Relaxed structures from a DFT study of ZrCl4 adsorbed on β-Si3N4(0001) with 6.0 NH2 and 6.0 NH per nm²

They can include metastable forms and reference structures, such as a clean host or a free molecule. Learned potentials proposed many of the starting structures, and made any amorphous part.

A slab (Cl4H45N69Si45Zr), relaxed in r2SCAN+rVV10 with the first 60 atoms held:
164
Lattice="13.1581 0 0 -6.5791 11.3953 0 0 0 30" pbc="T T F"
H 10.907 0.976 5
H 6.859 1.361 5
H 1.971 1.461 5
H 4.328 4.775 5
H 0.28 5.159 5
H 8.55 5.26 5
H -2.251 8.573 5
H 6.859 8.957 5
H 1.971 9.058 5
H 4.546 1.866 5.36
H -0.657 2.727 5.36
H 9.268 3.005 5.359
H -2.033 5.664 5.36
H 5.922 6.525 5.36
H 2.689 6.803 5.359
H 4.546 9.463 5.36
H -0.657 10.323 5.36
H -3.89 10.602 5.359
N 8.772 0 6.197
Si 10.487 0.212 6.197
Si 7.731 1.379 6.197
Si 1.52 2.207 6.197
N -0.203 2.392 6.197
N 4.609 2.426 6.197
N 8.752 2.779 6.197
N 2.193 3.798 6.197
Si 3.908 4.011 6.197
Si 1.152 5.177 6.197
Si 8.099 6.006 6.197
N -1.97 6.225 6.197
N 6.376 6.191 6.197
N 2.173 6.577 6.197
N -4.386 7.597 6.197
Si -2.672 7.809 6.197
Si 7.731 8.975 6.197
Si 1.52 9.804 6.197
N -0.203 9.989 6.197
N 4.609 10.023 6.197
N -4.406 10.375 6.197
N 4.386 0 7.649
N 10.985 1.02 7.649
N 1.97 1.372 7.649
N 6.782 1.406 7.649
Si 5.059 1.591 7.649
Si -1.152 2.42 7.649
Si 9.251 3.586 7.649
N -2.193 3.799 7.649
N 4.406 4.818 7.649
N 0.203 5.205 7.649
N 8.549 5.171 7.649
Si -1.52 5.389 7.649
Si 5.427 6.218 7.649
Si 2.672 7.384 7.649
N 4.386 7.597 7.649
N -2.173 8.617 7.649
N 1.97 8.969 7.649
N 6.782 9.003 7.649
Si 5.059 9.188 7.649
Si -1.152 10.017 7.649
Si -3.908 11.183 7.649
N 8.773 0.001 9.128
Si 10.493 0.202 9.103
Si 7.739 1.389 9.104
Si 1.506 2.208 9.1
N -0.219 2.386 9.102
N 4.61 2.412 9.102
N 8.761 2.791 9.096
N 2.19 3.797 9.128
Si 3.91 4.003 9.101
Si 1.159 5.19 9.102
Si 8.085 6.005 9.102
N -1.96 6.209 9.097
N 6.361 6.188 9.092
N 2.18 6.591 9.093
N -4.387 7.597 9.126
Si -2.666 7.794 9.1
Si 7.737 8.985 9.1
Si 1.507 9.806 9.101
N -0.219 9.99 9.095
N 4.616 10.012 9.092
N -4.401 10.391 9.094
N 4.39 4.817 10.547
N 6.791 9.02 10.548
N 10.989 1.001 10.561
N 1.96 1.38 10.562
N 6.795 1.408 10.56
Si 5.077 1.587 10.559
Si -1.159 2.4 10.569
Si 9.251 3.603 10.557
N 0.221 5.215 10.557
N 8.54 5.175 10.553
Si -1.498 5.384 10.56
Si 5.414 6.209 10.552
Si 2.669 7.401 10.554
N 4.387 7.6 10.643
N -2.175 8.601 10.552
N 1.95 8.973 10.553
Si 5.072 9.187 10.554
Si -1.164 10 10.553
Si -3.91 11.193 10.553
N -2.185 3.794 10.659
N -2.194 11.392 10.655
N 4.577 2.476 11.935
N 8.744 2.733 11.939
N 6.428 6.216 11.927
N -2.01 6.257 11.936
N 2.173 6.534 11.936
N -0.158 10.003 11.935
N 4.559 10.052 11.935
N -4.407 10.313 11.944
Si 10.469 0.225 12.025
Si 7.733 1.363 12.019
Si 1.543 2.243 12.006
N -0.15 2.397 11.966
Si 3.908 4.05 12.027
Si 1.142 5.179 12.029
Si 8.121 6.005 12.018
Si -2.682 7.822 12.017
Si 7.708 8.944 12.014
Si 1.537 9.796 12.021
N 2.2 3.81 12.186
N -4.386 7.598 12.17
N 2.184 11.387 12.169
H 9.499 2.687 12.625
H -2.406 5.627 12.632
H 2.922 6.498 12.627
H 6.092 6.896 12.611
H 4.154 9.415 12.62
H -3.619 10.19 12.585
H -0.497 3.07 12.65
H -0.551 10.603 12.654
H 4.867 2.023 12.793
H 1.705 0.329 13.22
H 3.052 1.185 13.329
N 10.872 1.133 13.427
N 2.038 1.282 13.443
N 4.348 4.965 13.411
N 0.144 5.115 13.419
N 8.69 5.191 13.428
N -2.255 8.736 13.419
N 6.69 8.853 13.401
N 2.095 8.979 13.431
N 6.759 1.352 13.46
H 5.323 5.197 13.532
H 6.028 9.603 13.541
H 11.829 1.373 13.626
H 8.401 4.238 13.591
H -0.52 5.852 13.592
H 1.791 8.033 13.604
H -1.277 8.875 13.624
H 6.471 2.245 13.839
H 7.144 0.799 14.213
H 10.377 0.889 14.272
H 3.936 4.647 14.277
H 0.541 4.746 14.269
H 8.671 5.736 14.279
H -2.78 8.524 14.256
H 7.187 8.66 14.26
H 2.127 9.525 14.28
Cl 4.116 2.411 15.581
Cl -0.095 2.532 15.575
Zr 1.974 1.403 15.819
Cl -4.56 10.436 15.769
Cl 1.977 1.611 18.175

A slab (Cl4H45N69Si45Zr), relaxed in r2SCAN+rVV10 with the first 60 atoms held:
164
Lattice="13.1581 0 0 -6.5791 11.3953 0 0 0 30" pbc="T T F"
H 10.907 0.976 5
H 6.859 1.361 5
H 1.971 1.461 5
H 4.328 4.775 5
H 0.28 5.159 5
H 8.55 5.26 5
H -2.251 8.573 5
H 6.859 8.957 5
H 1.971 9.058 5
H 4.546 1.866 5.36
H -0.657 2.727 5.36
H 9.268 3.005 5.359
H -2.033 5.664 5.36
H 5.922 6.525 5.36
H 2.689 6.803 5.359
H 4.546 9.463 5.36
H -0.657 10.323 5.36
H -3.89 10.602 5.359
N 8.772 0 6.197
Si 10.487 0.212 6.197
Si 7.731 1.379 6.197
Si 1.52 2.207 6.197
N -0.203 2.392 6.197
N 4.609 2.426 6.197
N 8.752 2.779 6.197
N 2.193 3.798 6.197
Si 3.908 4.011 6.197
Si 1.152 5.177 6.197
Si 8.099 6.006 6.197
N -1.97 6.225 6.197
N 6.376 6.191 6.197
N 2.173 6.577 6.197
N -4.386 7.597 6.197
Si -2.672 7.809 6.197
Si 7.731 8.975 6.197
Si 1.52 9.804 6.197
N -0.203 9.989 6.197
N 4.609 10.023 6.197
N -4.406 10.375 6.197
N 4.386 0 7.649
N 10.985 1.02 7.649
N 1.97 1.372 7.649
N 6.782 1.406 7.649
Si 5.059 1.591 7.649
Si -1.152 2.42 7.649
Si 9.251 3.586 7.649
N -2.193 3.799 7.649
N 4.406 4.818 7.649
N 0.203 5.205 7.649
N 8.549 5.171 7.649
Si -1.52 5.389 7.649
Si 5.427 6.218 7.649
Si 2.672 7.384 7.649
N 4.386 7.597 7.649
N -2.173 8.617 7.649
N 1.97 8.969 7.649
N 6.782 9.003 7.649
Si 5.059 9.188 7.649
Si -1.152 10.017 7.649
Si -3.908 11.183 7.649
N 8.773 -0.001 9.124
Si 10.491 0.201 9.098
Si 7.734 1.385 9.101
Si 1.508 2.207 9.102
N -0.219 2.389 9.094
N 4.616 2.412 9.094
N 8.764 2.786 9.101
N 2.193 3.797 9.127
Si 3.914 3.998 9.102
Si 1.163 5.189 9.1
Si 8.086 6.008 9.104
N -1.962 6.213 9.094
N 6.36 6.191 9.095
N 2.184 6.592 9.095
N -4.387 7.598 9.126
Si -2.667 7.799 9.102
Si 7.737 8.987 9.102
Si 1.503 9.805 9.101
N -0.221 9.988 9.096
N 4.622 10.014 9.101
N -4.4 10.389 9.095
N 6.789 1.395 10.549
N 10.983 1.008 10.559
N 1.946 1.373 10.556
Si 5.072 1.583 10.555
Si -1.161 2.413 10.551
Si 9.25 3.604 10.555
N -2.187 3.803 10.643
N 4.407 4.806 10.553
N 0.22 5.216 10.553
N 8.541 5.182 10.561
Si -1.497 5.388 10.551
Si 5.412 6.21 10.554
Si 2.668 7.407 10.555
N -2.167 8.595 10.556
N 1.952 8.978 10.553
N 6.796 9.014 10.557
Si 5.081 9.192 10.567
Si -1.166 10.004 10.559
Si -3.918 11.194 10.561
N 4.387 7.607 10.654
N -2.2 11.392 10.652
N -0.16 2.431 11.949
N 4.563 2.458 11.932
N 8.74 2.731 11.934
N 6.413 6.206 11.938
N -2.007 6.252 11.936
N 2.174 6.532 11.934
N -0.165 10.004 11.943
N -4.419 10.321 11.943
Si 10.441 0.211 12
Si 7.705 1.371 12.024
Si 1.547 2.21 12.02
Si 3.897 4.03 12.018
Si 1.153 5.171 12.016
Si 8.105 6.017 12.019
Si -2.675 7.825 12.024
Si 7.723 8.949 12.023
Si 1.528 9.797 12.023
N 4.58 10.066 11.965
N 8.754 0.004 12.157
N 2.191 3.801 12.168
N -4.375 7.591 12.165
H 4.15 1.828 12.62
H -0.448 3.187 12.578
H 2.922 6.496 12.625
H 6.084 6.894 12.617
H 4.156 9.427 12.64
H -3.674 10.3 12.638
H -0.511 10.666 12.636
H -2.295 5.608 12.666
H 8.88 3.294 12.768
H 11.947 1.394 13.218
H 10.475 2.027 13.299
N 10.97 1.139 13.438
N 6.731 1.33 13.432
N 2.117 1.386 13.421
N 4.316 4.933 13.426
N 0.156 5.089 13.42
N -2.248 8.71 13.437
N 6.719 8.815 13.415
N 2.117 8.979 13.414
N 8.555 5.16 13.464
H 1.77 0.452 13.585
H 6.027 2.037 13.575
H 5.28 5.183 13.579
H -0.466 5.856 13.626
H 1.812 8.031 13.574
H -1.277 8.916 13.615
H 6.086 9.574 13.616
H 7.853 4.562 13.881
H 8.982 5.713 14.193
H 7.183 1.043 14.288
H 2.063 1.929 14.272
H 3.86 4.648 14.281
H 0.604 4.75 14.259
H -2.744 8.472 14.283
H 7.211 8.548 14.257
H 2.121 9.525 14.265
Cl 10.97 3.484 15.472
Cl 6.408 11.3 15.61
Cl 8.882 0.017 15.827
Zr 10.975 1.131 15.815
Cl 11.118 1.31 18.169

A slab (Cl4H45N69Si45Zr), relaxed in r2SCAN+rVV10 with the first 60 atoms held:
164
Lattice="13.1581 0 0 -6.5791 11.3953 0 0 0 30" pbc="T T F"
H 10.907 0.976 5
H 6.859 1.361 5
H 1.971 1.461 5
H 4.328 4.775 5
H 0.28 5.159 5
H 8.55 5.26 5
H -2.251 8.573 5
H 6.859 8.957 5
H 1.971 9.058 5
H 4.546 1.866 5.36
H -0.657 2.727 5.36
H 9.268 3.005 5.359
H -2.033 5.664 5.36
H 5.922 6.525 5.36
H 2.689 6.803 5.359
H 4.546 9.463 5.36
H -0.657 10.323 5.36
H -3.89 10.602 5.359
N 8.772 0 6.197
Si 10.487 0.212 6.197
Si 7.731 1.379 6.197
Si 1.52 2.207 6.197
N -0.203 2.392 6.197
N 4.609 2.426 6.197
N 8.752 2.779 6.197
N 2.193 3.798 6.197
Si 3.908 4.011 6.197
Si 1.152 5.177 6.197
Si 8.099 6.006 6.197
N -1.97 6.225 6.197
N 6.376 6.191 6.197
N 2.173 6.577 6.197
N -4.386 7.597 6.197
Si -2.672 7.809 6.197
Si 7.731 8.975 6.197
Si 1.52 9.804 6.197
N -0.203 9.989 6.197
N 4.609 10.023 6.197
N -4.406 10.375 6.197
N 4.386 0 7.649
N 10.985 1.02 7.649
N 1.97 1.372 7.649
N 6.782 1.406 7.649
Si 5.059 1.591 7.649
Si -1.152 2.42 7.649
Si 9.251 3.586 7.649
N -2.193 3.799 7.649
N 4.406 4.818 7.649
N 0.203 5.205 7.649
N 8.549 5.171 7.649
Si -1.52 5.389 7.649
Si 5.427 6.218 7.649
Si 2.672 7.384 7.649
N 4.386 7.597 7.649
N -2.173 8.617 7.649
N 1.97 8.969 7.649
N 6.782 9.003 7.649
Si 5.059 9.188 7.649
Si -1.152 10.017 7.649
Si -3.908 11.183 7.649
N 8.771 -0.001 9.124
Si 10.49 0.202 9.102
Si 7.737 1.389 9.103
Si 1.502 2.207 9.103
N -0.221 2.392 9.094
N 4.622 2.416 9.101
N 8.758 2.792 9.094
N 2.194 3.797 9.126
Si 3.911 3.997 9.093
Si 1.154 5.184 9.103
Si 8.089 6.006 9.102
N -1.961 6.211 9.096
N 6.363 6.188 9.091
N 2.185 6.585 9.101
N -4.385 7.596 9.126
Si -2.663 7.797 9.103
Si 7.742 8.988 9.101
Si 1.506 9.804 9.106
N -0.22 9.989 9.096
N 4.617 10.012 9.094
N -4.397 10.393 9.096
N 4.403 4.809 10.549
Si 5.415 6.217 10.54
Si 5.083 9.188 10.55
N 10.99 0.998 10.555
N 1.949 1.385 10.557
N 6.799 1.42 10.559
Si 5.084 1.593 10.566
Si -1.169 2.408 10.556
Si 9.241 3.598 10.558
N 10.958 3.797 10.646
N 0.212 5.192 10.555
N 8.521 5.17 10.558
Si -1.505 5.381 10.557
Si 2.668 7.404 10.558
N 4.39 7.603 10.636
N -2.173 8.602 10.556
N 1.956 8.98 10.566
N 6.801 9.01 10.553
Si -1.171 10.008 10.555
Si -3.914 11.21 10.557
N 4.385 0.012 10.653
N -0.17 2.414 11.937
N 8.747 2.726 11.941
N 6.413 6.238 11.944
N -2.016 6.254 11.935
N 2.175 6.526 11.943
N -0.172 10.01 11.939
N 4.573 10.05 11.935
N -4.408 10.33 11.931
Si 10.483 0.227 12.024
Si 7.728 1.357 12.028
Si 1.519 2.197 12.033
N 4.587 2.473 11.961
Si 3.859 4.003 11.979
Si 1.13 5.172 12.032
Si 8.122 6.005 12.023
Si -2.684 7.826 12.022
Si 7.734 8.969 12.018
Si 1.518 9.82 12.026
N 2.179 3.8 12.177
N 8.768 7.594 12.17
N 2.205 11.392 12.156
H 9.495 2.699 12.632
H -0.524 3.057 12.643
H -2.411 5.624 12.632
H 6.137 7.013 12.555
H -3.672 10.314 12.636
H -0.504 10.697 12.618
H 4.197 1.841 12.661
H 4.35 9.41 12.689
H 2.207 7.149 12.753
H 5.389 5.26 13.119
H 3.91 5.883 13.186
N 10.911 1.109 13.438
N 6.749 1.236 13.431
N 2.066 1.375 13.425
N 4.408 4.999 13.372
N 0.163 5.131 13.447
N 8.65 5.174 13.435
N -2.268 8.727 13.43
N 6.745 8.887 13.422
N 1.903 8.95 13.468
H 1.766 0.433 13.616
H 11.883 1.303 13.626
H 8.344 4.221 13.573
H -0.529 5.849 13.594
H -1.308 8.988 13.586
H 6.082 1.948 13.679
H 6.13 9.65 13.659
H 1.168 8.447 13.943
H 2.549 9.322 14.146
H 7.207 0.875 14.255
H 10.406 0.873 14.28
H 2.256 1.903 14.263
H 0.626 4.868 14.306
H 8.591 5.701 14.295
H -2.729 8.452 14.285
H 7.156 8.484 14.251
Cl 4.257 7.375 15.289
Cl 4.447 2.554 15.452
Zr 4.298 4.956 15.604
Cl 2.165 4.906 16.62
Cl 6.284 5.091 16.871
